Relaxed structures from a DFT study of these cases:
- tricarbonyl(2,3-dimethylbutadiene)ruthenium adsorbed on a full inhibitor layer of trimethoxy(propyl)silane (bound by Si(nPr)(OMe)3 + H* → SiC5H13O2* + CH4O; 2.8 per nm²) on amorphous SiO2 with 4.1 OH per nm²
- the reaction [C5H13O2Si]* + Ru(dmbd)(CO)3 → [C5H13O2Si]Ru(dmbd)(CO)2* + CO (Ru(dmbd)(CO)3 = tricarbonyl(2,3-dimethylbutadiene)ruthenium) at a full inhibitor layer of trimethoxy(propyl)silane (bound by Si(nPr)(OMe)3 + H* → SiC5H13O2* + CH4O; 2.8 per nm²) on amorphous SiO2 with 4.1 OH per nm²
- the reaction Ru(dmbd)(CO)3 → Ru(dmbd)(CO)2* + CO (Ru(dmbd)(CO)3 = tricarbonyl(2,3-dimethylbutadiene)ruthenium) at a full inhibitor layer of trimethoxy(propyl)silane (bound by Si(nPr)(OMe)3 + H* → SiC5H13O2* + CH4O; 2.8 per nm²) on amorphous SiO2 with 4.1 OH per nm²
- the reaction O-H* + Ru(dmbd)(CO)3 → O-Ru(CO)3(dmbd·H)* (Ru(dmbd)(CO)3 = tricarbonyl(2,3-dimethylbutadiene)ruthenium) at a full inhibitor layer of trimethoxy(propyl)silane (bound by Si(nPr)(OMe)3 + H* → SiC5H13O2* + CH4O; 2.8 per nm²) on amorphous SiO2 with 4.1 OH per nm²
- tricarbonyl(2,3-dimethylbutadiene)ruthenium adsorbed on a full inhibitor layer of trimethoxy(propyl)silane (bound by Si(nPr)(OMe)3 + H* → SiC5H13O2* + CH4O; 2.8 per nm²), less one molecule per cell, on amorphous SiO2 with 4.1 OH per nm²
- the reaction [C5H13O2Si]* + Ru(dmbd)(CO)3 → [C5H13O2Si]Ru(dmbd)(CO)2* + CO (Ru(dmbd)(CO)3 = tricarbonyl(2,3-dimethylbutadiene)ruthenium) at a full inhibitor layer of trimethoxy(propyl)silane (bound by Si(nPr)(OMe)3 + H* → SiC5H13O2* + CH4O; 2.8 per nm²), less one molecule per cell, on amorphous SiO2 with 4.1 OH per nm²
- the reaction O-H* + Ru(dmbd)(CO)3 → O-Ru(CO)3(dmbd·H)* (Ru(dmbd)(CO)3 = tricarbonyl(2,3-dimethylbutadiene)ruthenium) at a full inhibitor layer of trimethoxy(propyl)silane (bound by Si(nPr)(OMe)3 + H* → SiC5H13O2* + CH4O; 2.8 per nm²), less one molecule per cell, on amorphous SiO2 with 4.1 OH per nm²
- the reaction Ru(dmbd)(CO)3 → Ru(dmbd)(CO)2* + CO (Ru(dmbd)(CO)3 = tricarbonyl(2,3-dimethylbutadiene)ruthenium) at a full inhibitor layer of trimethoxy(propyl)silane (bound by Si(nPr)(OMe)3 + H* → SiC5H13O2* + CH4O; 2.8 per nm²), less one molecule per cell, on amorphous SiO2 with 4.1 OH per nm²

They can include metastable forms and reference structures, such as a clean host or a free molecule. Learned potentials proposed many of the starting structures, and made any amorphous part.

A slab (C20H60O68Si33), relaxed in r2SCAN+rVV10 with the first 34 atoms held:
181
Lattice="12.0481 0 0 -0.1842 12.0409 0 0 0 30" pbc="T T F"
H 6.495 8.504 6
H 1.397 2.37 6.221
H 5.891 4.253 6.189
H 11.44 11.547 6.235
O 0.269 11.591 6.618
O 0.771 2.226 6.933
O 8.161 3.645 7.092
H 10.633 4.226 7.212
Si 6.606 3.958 7.436
Si 6.571 8.685 7.449
Si 0.771 0.764 7.654
O 7.192 10.182 7.744
H 2.94 4.14 7.884
Si 9.444 3.98 8.027
O 5.941 2.668 8.148
O 7.549 7.546 8.092
O 5.076 8.57 8.086
O 2.237 0.405 8.21
O 6.488 5.182 8.481
O 9.145 0.083 8.704
O 11.695 0.874 8.784
O 9.067 5.368 8.81
O 3.884 10.753 8.875
O 9.703 2.679 8.951
Si 7.654 6.183 8.968
Si 7.948 10.878 9.001
Si 3.326 0.06 9.346
Si 10.2 1.178 9.301
Si 4.285 9.267 9.312
O 8.806 9.659 9.647
O 2.968 8.441 9.835
O 6.863 11.426 10.101
O 5.329 9.28 10.562
O 2.308 11.819 10.685
Si 3.017 4.304 9.329
O 3.028 5.897 9.475
O 4.474 1.161 9.663
Si 5.362 2.514 9.66
O 4.378 3.739 9.994
O 1.793 3.609 10.136
O 7.312 6.464 10.52
Si 2.847 7.027 10.586
O 6.557 2.633 10.762
O 10.343 1.089 10.903
Si 9.198 9.479 11.218
O 1.401 6.779 11.288
O 10.668 10.046 11.493
O 11.749 3.264 11.569
O 4.123 7.046 11.603
Si 1.321 3.326 11.661
O 9.019 7.965 11.728
Si 7.111 11.479 11.716
O 9.063 3.17 11.821
Si 10.481 2.336 11.926
Si 4.978 8.407 11.921
O 7.945 0.867 12.044
Si 7.599 2.436 11.983
Si 7.676 7.082 11.966
Si 1.986 0.308 12.119
O 8.17 10.348 12.101
O 1.991 1.939 12.197
O 0.291 11.869 12.334
O 6.41 7.964 12.522
O 1.751 4.576 12.632
Si 1.189 6.111 12.762
Si 11.393 10.657 12.803
O 5.896 11.292 12.773
O 4 9.289 12.858
O 7.987 5.945 13.044
O 2.715 11.637 13.247
O 0.236 9.41 13.325
O 10.72 1.842 13.431
O 7.048 2.826 13.449
O 11.753 6.047 13.41
H 9.344 3.877 13.649
O 1.941 7.209 13.712
Si 3.336 10.306 13.931
O 10.337 11.306 13.866
Si 1.123 8.501 14.331
Si 5.903 11.368 14.418
Si 10.221 0.744 14.515
O 9.242 4.207 14.549
H 5.467 4.813 14.512
Si 8.563 5.682 14.548
H 4.389 3.396 14.565
O 8.675 1.11 14.828
Si 7.302 1.983 14.841
H 0.824 2.74 14.763
H 3.73 5.02 14.826
H 4.614 7.734 14.835
O 6.129 0.861 14.875
Si 11.313 6.475 14.948
O 9.732 6.775 14.878
O 2.278 9.494 14.855
O 4.483 10.797 14.936
C 4.595 4.378 15.002
O 7.041 10.464 15.12
H 2.359 1.915 15.163
O 0.077 7.843 15.366
H 9.645 9.3 15.366
C 1.615 2.639 15.513
H 2.096 3.608 15.639
O 7.421 5.754 15.667
O 11.014 0.889 15.891
H 7.071 6.651 15.879
C 4.873 7.746 15.895
O 11.742 5.327 15.992
O 7.1 2.909 16.123
O 6.256 8.06 16.058
H 4.7 6.753 16.308
O 4.796 4.289 16.408
H 4.239 8.47 16.409
C 9.636 9.511 16.434
Si 6.912 9.514 16.466
H 9.837 10.572 16.591
O 0.863 11.604 16.601
O 1.075 2.255 16.769
H 2.35 6.431 16.794
H 10.409 8.917 16.916
Si 0.181 0.908 16.975
H 9.695 2.987 16.96
O 8.385 9.151 17.015
H 2.437 10.37 17.009
H 2.985 0.057 17.191
Si 5.945 3.421 17.182
H 5.066 1.16 17.254
C 2.043 11.324 17.348
H 9.053 4.567 17.434
H 4.899 10.552 17.401
Si 11.714 5.337 17.641
H 9.17 0.221 17.782
C 9.617 3.699 17.782
C 5.895 10.313 17.788
C 2.337 6.378 17.89
O 10.87 6.715 17.934
C 5.238 1.925 18.019
H 6.353 11.28 18.026
H 1.765 4.29 18.059
H 5.803 6.204 18.068
H 1.043 8.117 18.095
H 3.134 2.387 18.166
O 10.919 4.058 18.244
H 3.355 6.099 18.183
H 7.565 6.146 18.243
H 2.767 8.483 18.211
C 1.374 5.274 18.339
O 6.613 4.314 18.357
H 1.829 11.254 18.421
C 2.002 7.747 18.467
H 9.069 3.248 18.609
C 6.626 5.706 18.586
C 11.696 0.894 18.743
H 6.033 1.528 18.665
H 10.92 10.842 18.713
C 3.957 2.133 18.84
H 5.307 8.508 18.829
C 9.128 12.037 18.843
H 11.251 1.862 18.988
H 9.588 7.849 19.041
C 5.765 9.475 19.065
H 8.514 11.168 19.087
C 10.357 7.093 19.202
C 10.595 11.781 19.175
H 0.587 0.865 19.312
H 3.68 1.18 19.307
H 8.935 0.852 19.407
H 1.305 5.262 19.434
H 4.206 4.192 19.497
H 6.761 9.247 19.46
H 1.948 7.704 19.559
H 6.52 5.879 19.66
H 9.913 6.238 19.721
H 11.148 7.516 19.829
H 3.926 10.384 19.76
C 4.067 3.198 19.925
C 4.935 10.182 20.129
H 10.685 11.629 20.255
H 5.384 11.142 20.397
H 3.161 3.223 20.535
H 4.917 3.006 20.584
H 4.845 9.584 21.038

A slab (C29H70O71RuSi33), relaxed in r2SCAN+rVV10 with the first 34 atoms held:
204
Lattice="12.0481 0 0 -0.1842 12.0409 0 0 0 32.5" pbc="T T F"
H 6.495 8.504 6
H 1.397 2.37 6.221
H 5.891 4.253 6.189
H 11.44 11.547 6.236
O 0.269 11.591 6.618
O 0.771 2.226 6.933
O 8.161 3.645 7.092
H 10.633 4.226 7.212
Si 6.606 3.958 7.436
Si 6.571 8.685 7.449
Si 0.771 0.764 7.654
O 7.192 10.182 7.744
H 2.94 4.14 7.884
Si 9.444 3.98 8.027
O 5.941 2.668 8.148
O 7.549 7.546 8.092
O 5.076 8.57 8.086
O 2.237 0.405 8.21
O 6.488 5.182 8.481
O 9.145 0.083 8.704
O 11.695 0.874 8.784
O 9.067 5.368 8.81
O 3.884 10.753 8.875
O 9.703 2.679 8.951
Si 7.654 6.183 8.968
Si 7.948 10.878 9.001
Si 3.326 0.06 9.347
Si 10.2 1.178 9.301
Si 4.285 9.267 9.312
O 8.806 9.659 9.647
O 2.968 8.441 9.835
O 6.863 11.426 10.101
O 5.329 9.28 10.562
O 2.308 11.819 10.685
Si 3.015 4.308 9.331
O 2.994 5.899 9.504
O 4.47 1.167 9.664
Si 5.362 2.518 9.662
O 4.384 3.751 9.989
O 1.802 3.592 10.134
O 7.318 6.457 10.524
Si 2.827 7.037 10.611
O 6.555 2.639 10.768
O 10.357 1.095 10.9
Si 9.197 9.48 11.217
O 1.392 6.786 11.347
O 10.674 10.032 11.484
O 11.756 3.292 11.562
O 4.111 7.061 11.619
Si 1.329 3.331 11.661
O 9.021 7.967 11.726
Si 7.115 11.488 11.715
O 9.076 3.181 11.797
Si 10.494 2.351 11.909
Si 4.978 8.417 11.926
O 7.962 0.874 12.028
Si 7.616 2.443 11.976
Si 7.683 7.08 11.969
Si 1.981 0.311 12.114
O 8.172 10.353 12.101
O 1.979 1.939 12.204
O 0.293 11.855 12.319
O 6.412 7.958 12.518
O 1.786 4.57 12.633
Si 1.221 6.097 12.826
Si 11.406 10.638 12.79
O 5.895 11.319 12.765
O 4.013 9.311 12.868
O 8.021 5.954 13.053
O 2.71 11.651 13.244
O 0.248 9.39 13.315
O 10.741 1.848 13.408
O 7.097 2.832 13.453
O 11.834 5.959 13.577
H 9.408 3.88 13.651
O 1.975 7.22 13.747
O 10.355 11.295 13.85
Si 3.337 10.329 13.934
Si 1.142 8.513 14.344
H 4.454 3.277 14.443
H 5.493 4.723 14.351
Si 5.897 11.388 14.412
Si 10.257 0.74 14.484
O 9.308 4.215 14.549
Si 8.605 5.681 14.553
H 4.836 7.509 14.573
H 3.75 4.889 14.662
O 8.711 1.089 14.807
Si 7.353 1.978 14.839
O 6.162 0.877 14.873
C 4.634 4.276 14.855
O 9.764 6.779 14.908
O 2.279 9.528 14.865
O 4.466 10.854 14.937
H 0.995 2.883 14.98
Si 11.341 6.483 15.073
O 6.998 10.439 15.099
H 9.408 9.34 15.247
H 2.376 1.805 15.327
O 0.111 7.87 15.401
C 1.733 2.594 15.735
O 7.455 5.723 15.663
C 4.929 7.632 15.652
O 11.081 0.903 15.835
H 7.095 6.618 15.875
H 2.354 3.457 15.978
O 6.267 8.004 15.982
H 4.212 8.375 15.997
O 7.183 2.893 16.134
H 4.714 6.674 16.126
O 4.838 4.232 16.258
O 11.668 5.446 16.269
C 9.519 9.509 16.317
Si 6.837 9.483 16.441
H 9.799 10.552 16.479
H 10.297 8.86 16.7
O 0.781 11.518 16.741
O 1.09 2.173 16.931
H 2.636 5.85 16.868
Si 0.131 0.861 17.028
O 8.316 9.212 17.022
H 4.897 1.247 17.123
Si 5.958 3.409 17.114
H 10.07 3.498 17.085
H 2.776 11.855 17.239
H 9.014 0.319 17.285
H 2.221 10.173 17.284
H 4.675 10.069 17.381
H 8.961 4.832 17.482
C 1.94 11.201 17.505
C 5.71 10.209 17.713
H 5.853 11.295 17.738
C 5.208 1.922 17.929
C 9.64 4.087 17.896
Si 11.786 5.71 17.905
H 5.686 6.207 17.933
C 2.647 5.876 17.964
H 2.079 7.973 17.988
O 11.32 7.251 18.055
H 0.03 9.152 18.099
H 3.805 7.7 18.206
H 1.418 4.117 18.256
O 6.537 4.349 18.294
H 3.523 5.292 18.258
H 7.43 6.216 18.272
C 8.963 0.255 18.373
H 3.267 2.777 18.364
C 2.815 7.311 18.447
H 6.006 1.394 18.469
C 1.398 5.184 18.516
C 6.479 5.743 18.523
H 9.078 3.447 18.569
H 10.421 10.94 18.635
H 1.753 11.29 18.581
H 8.027 11.551 18.633
C 11.423 0.907 18.71
H 8.611 1.228 18.726
O 10.687 4.717 18.663
C 11.684 8.4 18.791
H 11.072 1.928 18.896
C 4.027 2.18 18.877
C 10.123 11.929 18.993
H 3.542 1.224 19.105
H 5.787 8.542 19.1
C 5.878 9.633 19.125
H 10.795 8.801 19.277
H 0.202 0.761 19.417
H 2.693 7.375 19.532
H 0.388 8.183 19.548
H 6.889 9.826 19.488
H 1.411 5.217 19.609
H 6.278 5.911 19.584
H 3.835 9.977 19.765
H 4.839 3.841 20.033
C 4.852 10.209 20.092
H 4.941 11.298 20.148
H 9.995 11.822 20.074
C 4.416 2.849 20.191
H 7.804 3.737 20.331
C 9.177 7.038 20.344
O 8.562 8.013 20.264
H 9.283 1.907 20.508
H 5.17 2.257 20.717
H 3.549 2.948 20.848
Ru 10.086 5.497 20.904
H 4.98 9.809 21.099
C 8.273 4.256 21.161
C 11.746 6.28 21.259
H 10.799 2.018 21.412
C 9.722 2.179 21.464
H 7.581 4.863 21.735
O 0.673 6.765 21.652
C 9.352 3.582 21.827
H 9.319 1.487 22.211
C 10.101 4.327 22.769
H 11.839 3.041 22.953
C 9.648 5.695 22.951
H 8.592 5.882 23.125
O 6.79 1.939 23.48
C 11.274 3.779 23.522
H 10.289 6.333 23.551
C 6.65 3.011 23.799
H 11.952 4.583 23.809
H 10.933 3.296 24.444

A slab (C28H70O70RuSi33), relaxed in r2SCAN+rVV10 with the first 34 atoms held:
202
Lattice="12.0481 0 0 -0.1842 12.0409 0 0 0 32.5" pbc="T T F"
H 6.495 8.504 6
H 1.397 2.37 6.221
H 5.891 4.253 6.189
H 11.44 11.547 6.236
O 0.269 11.591 6.618
O 0.771 2.226 6.933
O 8.161 3.645 7.092
H 10.633 4.226 7.212
Si 6.606 3.958 7.436
Si 6.571 8.685 7.449
Si 0.771 0.764 7.654
O 7.192 10.182 7.744
H 2.94 4.14 7.884
Si 9.444 3.98 8.027
O 5.941 2.668 8.148
O 7.549 7.546 8.092
O 5.076 8.57 8.086
O 2.237 0.405 8.21
O 6.488 5.182 8.481
O 9.145 0.083 8.704
O 11.695 0.874 8.784
O 9.067 5.368 8.81
O 3.884 10.753 8.875
O 9.703 2.679 8.951
Si 7.654 6.183 8.968
Si 7.948 10.878 9.001
Si 3.326 0.06 9.347
Si 10.2 1.178 9.301
Si 4.285 9.267 9.312
O 8.806 9.659 9.647
O 2.968 8.441 9.835
O 6.863 11.426 10.101
O 5.329 9.28 10.562
O 2.308 11.819 10.685
Si 3.015 4.308 9.331
O 2.995 5.899 9.504
O 4.47 1.167 9.665
Si 5.362 2.519 9.662
O 4.383 3.751 9.989
O 1.8 3.593 10.133
O 7.319 6.456 10.524
Si 2.827 7.037 10.611
O 6.555 2.64 10.769
O 10.357 1.095 10.9
Si 9.198 9.48 11.217
O 1.393 6.786 11.347
O 10.676 10.031 11.482
O 11.756 3.292 11.564
O 4.111 7.061 11.618
Si 1.329 3.331 11.661
O 9.021 7.967 11.727
Si 7.116 11.489 11.715
O 9.076 3.182 11.796
Si 10.493 2.351 11.909
Si 4.978 8.417 11.926
O 7.961 0.875 12.027
Si 7.616 2.445 11.976
Si 7.683 7.079 11.97
Si 1.982 0.311 12.113
O 8.174 10.355 12.1
O 1.98 1.94 12.202
O 0.293 11.857 12.318
O 6.412 7.959 12.517
O 1.788 4.57 12.633
Si 1.222 6.097 12.827
Si 11.407 10.638 12.788
O 5.896 11.319 12.766
O 4.013 9.311 12.868
O 8.018 5.955 13.055
O 2.71 11.652 13.244
O 0.252 9.392 13.312
O 10.738 1.848 13.409
O 7.097 2.834 13.454
O 11.836 5.959 13.578
H 9.414 3.883 13.655
O 1.977 7.22 13.747
O 10.355 11.293 13.847
Si 3.338 10.33 13.934
Si 1.144 8.514 14.342
H 5.504 4.728 14.364
Si 5.897 11.39 14.413
Si 10.253 0.737 14.482
H 4.456 3.29 14.451
O 9.31 4.219 14.553
Si 8.606 5.684 14.555
H 4.874 7.519 14.576
H 3.764 4.906 14.676
O 8.707 1.084 14.804
Si 7.351 1.978 14.839
O 6.158 0.88 14.872
H 0.936 2.889 14.941
C 4.643 4.286 14.867
O 9.765 6.785 14.903
O 2.281 9.528 14.865
O 4.467 10.854 14.937
Si 11.341 6.487 15.071
O 7 10.444 15.102
H 2.356 1.859 15.287
H 9.406 9.359 15.252
O 0.112 7.873 15.399
C 1.691 2.632 15.691
O 7.462 5.727 15.671
C 4.952 7.641 15.656
O 11.074 0.899 15.834
H 2.285 3.519 15.916
H 7.11 6.624 15.891
O 6.286 8.013 16.004
H 4.23 8.384 15.993
O 7.187 2.891 16.137
H 4.73 6.684 16.127
O 4.846 4.234 16.269
O 11.664 5.453 16.27
C 9.53 9.518 16.323
Si 6.848 9.498 16.452
H 9.834 10.553 16.491
H 10.297 8.849 16.694
O 0.8 11.545 16.726
H 2.611 5.915 16.826
O 1.075 2.205 16.899
Si 0.137 0.878 17.015
O 8.327 9.244 17.037
H 4.942 1.23 17.148
Si 5.968 3.411 17.122
H 10.064 3.509 17.113
H 2.792 11.895 17.226
H 9.018 0.334 17.306
H 2.249 10.208 17.263
H 4.686 10.094 17.39
H 8.976 4.862 17.506
C 1.961 11.233 17.489
C 5.721 10.226 17.723
H 5.873 11.311 17.752
C 5.216 1.931 17.946
C 9.648 4.111 17.922
Si 11.798 5.724 17.904
C 2.654 5.911 17.922
H 5.695 6.201 17.941
H 2.1 8.012 18.014
O 11.328 7.265 18.054
H 0.043 9.165 18.072
H 1.442 4.141 18.224
H 3.535 5.317 18.174
H 3.827 7.721 18.188
H 3.224 2.707 18.269
O 6.561 4.35 18.298
H 7.433 6.225 18.304
C 8.981 0.281 18.396
C 2.84 7.332 18.439
H 6.006 1.432 18.525
C 1.419 5.206 18.492
C 6.483 5.74 18.538
H 9.082 3.484 18.604
H 10.436 10.959 18.642
H 1.772 11.315 18.565
C 11.447 0.924 18.705
H 8.641 1.259 18.745
O 10.709 4.732 18.676
H 8.043 11.584 18.672
C 3.998 2.189 18.845
C 11.702 8.421 18.775
H 11.1 1.946 18.893
C 10.146 11.95 19
H 3.559 1.226 19.126
H 5.788 8.553 19.102
C 5.887 9.643 19.131
H 10.817 8.829 19.263
H 0.232 0.776 19.404
H 2.742 7.367 19.527
H 0.41 8.21 19.529
H 6.9 9.827 19.494
H 1.452 5.231 19.585
H 6.266 5.897 19.597
H 3.847 9.998 19.777
H 4.655 3.979 19.905
C 4.303 2.969 20.118
C 4.867 10.223 20.103
H 10.03 11.846 20.083
H 4.962 11.311 20.16
O 8.604 8.035 20.251
H 7.856 3.766 20.393
C 9.222 7.064 20.353
H 9.357 1.958 20.519
H 5.083 2.473 20.704
H 3.413 3.049 20.745
Ru 10.142 5.532 20.921
H 4.993 9.819 21.109
C 8.336 4.283 21.217
C 11.806 6.316 21.245
H 10.893 2.077 21.387
C 9.816 2.224 21.468
O 0.739 6.802 21.624
H 7.652 4.882 21.808
C 9.436 3.618 21.856
H 9.439 1.519 22.217
C 10.197 4.365 22.786
H 11.932 3.073 22.948
C 9.745 5.732 22.975
H 8.692 5.92 23.169
C 11.381 3.817 23.522
H 10.396 6.371 23.563
H 0.02 4.62 23.79
H 11.056 3.342 24.454

A slab (C24H58O69RuSi32), relaxed in r2SCAN+rVV10 with the first 34 atoms held:
184
Lattice="12.0481 0 0 -0.1842 12.0409 0 0 0 35" pbc="T T F"
H 6.495 8.504 6
H 1.397 2.37 6.221
H 5.891 4.253 6.189
H 11.44 11.547 6.236
O 0.269 11.591 6.618
O 0.771 2.226 6.933
O 8.161 3.645 7.092
H 10.633 4.226 7.212
Si 6.606 3.958 7.436
Si 6.571 8.685 7.449
Si 0.771 0.764 7.654
O 7.192 10.182 7.743
H 2.94 4.14 7.884
Si 9.444 3.98 8.027
O 5.941 2.668 8.147
O 7.549 7.546 8.092
O 5.076 8.57 8.086
O 2.237 0.405 8.21
O 6.488 5.182 8.481
O 9.145 0.083 8.704
O 11.695 0.874 8.784
O 9.067 5.368 8.81
O 3.884 10.753 8.875
O 9.703 2.679 8.951
Si 7.654 6.183 8.968
Si 7.948 10.878 9.001
Si 3.326 0.06 9.346
Si 10.2 1.178 9.301
Si 4.285 9.267 9.312
O 8.806 9.659 9.647
O 2.968 8.441 9.835
O 6.863 11.426 10.101
O 5.329 9.28 10.562
O 2.308 11.819 10.685
Si 3.019 4.304 9.329
O 3.025 5.898 9.481
O 4.473 1.161 9.663
Si 5.363 2.513 9.66
O 4.381 3.741 9.992
O 1.798 3.606 10.137
O 7.312 6.461 10.521
Si 2.845 7.029 10.591
O 6.562 2.631 10.757
O 10.349 1.087 10.9
Si 9.2 9.479 11.217
O 1.403 6.781 11.299
O 10.671 10.037 11.498
O 11.746 3.272 11.558
O 4.121 7.053 11.607
Si 1.318 3.326 11.66
O 9.023 7.963 11.723
Si 7.112 11.478 11.72
O 9.066 3.165 11.829
Si 10.489 2.333 11.922
Si 4.977 8.412 11.923
O 7.964 0.862 12.023
Si 7.6 2.426 11.979
Si 7.675 7.09 11.962
Si 1.985 0.305 12.119
O 8.168 10.342 12.101
O 1.978 1.936 12.197
O 0.296 11.852 12.331
O 6.412 7.968 12.519
O 1.747 4.573 12.634
Si 1.197 6.109 12.774
Si 11.403 10.641 12.807
O 5.913 11.317 12.801
O 4.013 9.299 12.868
O 7.991 5.96 13.048
O 2.715 11.636 13.247
O 0.243 9.392 13.33
O 10.748 1.829 13.419
O 7.037 2.797 13.446
O 11.763 6.048 13.431
H 9.351 3.856 13.576
O 1.952 7.205 13.723
Si 3.341 10.312 13.939
O 10.358 11.292 13.876
Si 1.135 8.496 14.344
Si 10.244 0.738 14.506
O 9.315 4.2 14.478
Si 8.612 5.66 14.517
Si 5.917 11.354 14.452
O 8.695 1.087 14.8
Si 7.323 1.971 14.845
H 0.907 2.726 14.839
H 4.745 7.58 14.75
O 9.741 6.767 14.902
O 2.288 9.494 14.863
O 4.477 10.814 14.949
O 6.18 0.83 14.964
Si 11.329 6.471 14.971
O 7.021 10.383 15.119
H 2.375 1.758 15.172
O 0.094 7.836 15.387
H 9.641 9.276 15.364
C 1.703 2.529 15.563
H 2.27 3.45 15.71
O 7.48 5.585 15.663
C 4.955 7.61 15.821
O 11.041 0.914 15.877
H 7.237 3.891 16.032
O 11.74 5.316 16.016
H 7.1 6.44 15.975
O 6.328 7.935 16.044
O 7.146 2.921 16.121
H 4.765 6.626 16.246
H 4.291 8.336 16.294
C 9.631 9.51 16.427
Si 6.914 9.422 16.46
H 9.801 10.58 16.556
O 0.789 11.493 16.641
O 1.153 2.141 16.819
H 2.388 6.23 16.787
H 10.426 8.953 16.918
Si 0.175 0.845 16.991
O 8.396 9.129 17.026
H 9.482 3.043 17.106
H 2.439 10.356 17.052
H 5.018 2.55 17.19
H 4.37 0.948 17.44
H 4.841 10.362 17.362
H 8.973 4.656 17.647
C 1.761 11.027 17.574
Si 11.702 5.303 17.665
H 9.126 0.197 17.774
H 3.373 2.349 17.842
C 5.845 10.189 17.763
C 4.389 1.962 17.858
C 9.522 3.753 17.933
C 2.384 6.187 17.883
O 10.901 6.7 17.973
H 6.245 11.188 17.984
H 2.342 11.852 18
H 1.68 4.139 18.076
H 1.161 7.967 18.104
H 2.898 8.283 18.146
O 6.125 5.647 18.196
H 3.387 5.861 18.178
O 10.878 4.039 18.263
C 1.361 5.149 18.354
C 2.122 7.577 18.448
H 1.28 10.477 18.389
H 6.994 2.085 18.489
C 11.658 0.826 18.747
H 10.862 10.778 18.654
H 9.038 3.316 18.808
H 5.364 8.368 18.829
C 9.092 12.001 18.832
H 11.212 1.79 19.005
C 5.91 4.896 19.038
H 9.56 7.8 19.044
C 5.748 9.37 19.056
H 8.448 11.156 19.082
C 10.551 11.705 19.146
C 4.988 1.917 19.23
C 10.347 7.068 19.228
H 0.537 0.777 19.327
H 8.945 0.827 19.403
C 6.415 1.935 19.394
H 1.301 5.153 19.45
H 2.109 7.552 19.541
H 6.748 9.217 19.473
H 2.286 2.377 19.567
H 9.917 6.204 19.744
H 3.839 10.17 19.697
H 11.113 7.516 19.869
H 6.879 1.286 20.127
C 4.852 10.041 20.09
H 10.646 11.519 20.221
H 5.232 11.032 20.347
C 4.224 1.915 20.434
H 2.367 0.902 20.539
C 2.727 1.933 20.457
Ru 5.582 3.674 20.46
H 4.781 9.453 21.008
H 2.358 2.469 21.333
C 4.33 4.87 21.272
C 7.154 4.053 21.479
C 4.967 1.936 21.665
O 3.557 5.572 21.75
H 5.826 1.288 21.794
O 8.11 4.227 22.084
H 4.391 2.087 22.571
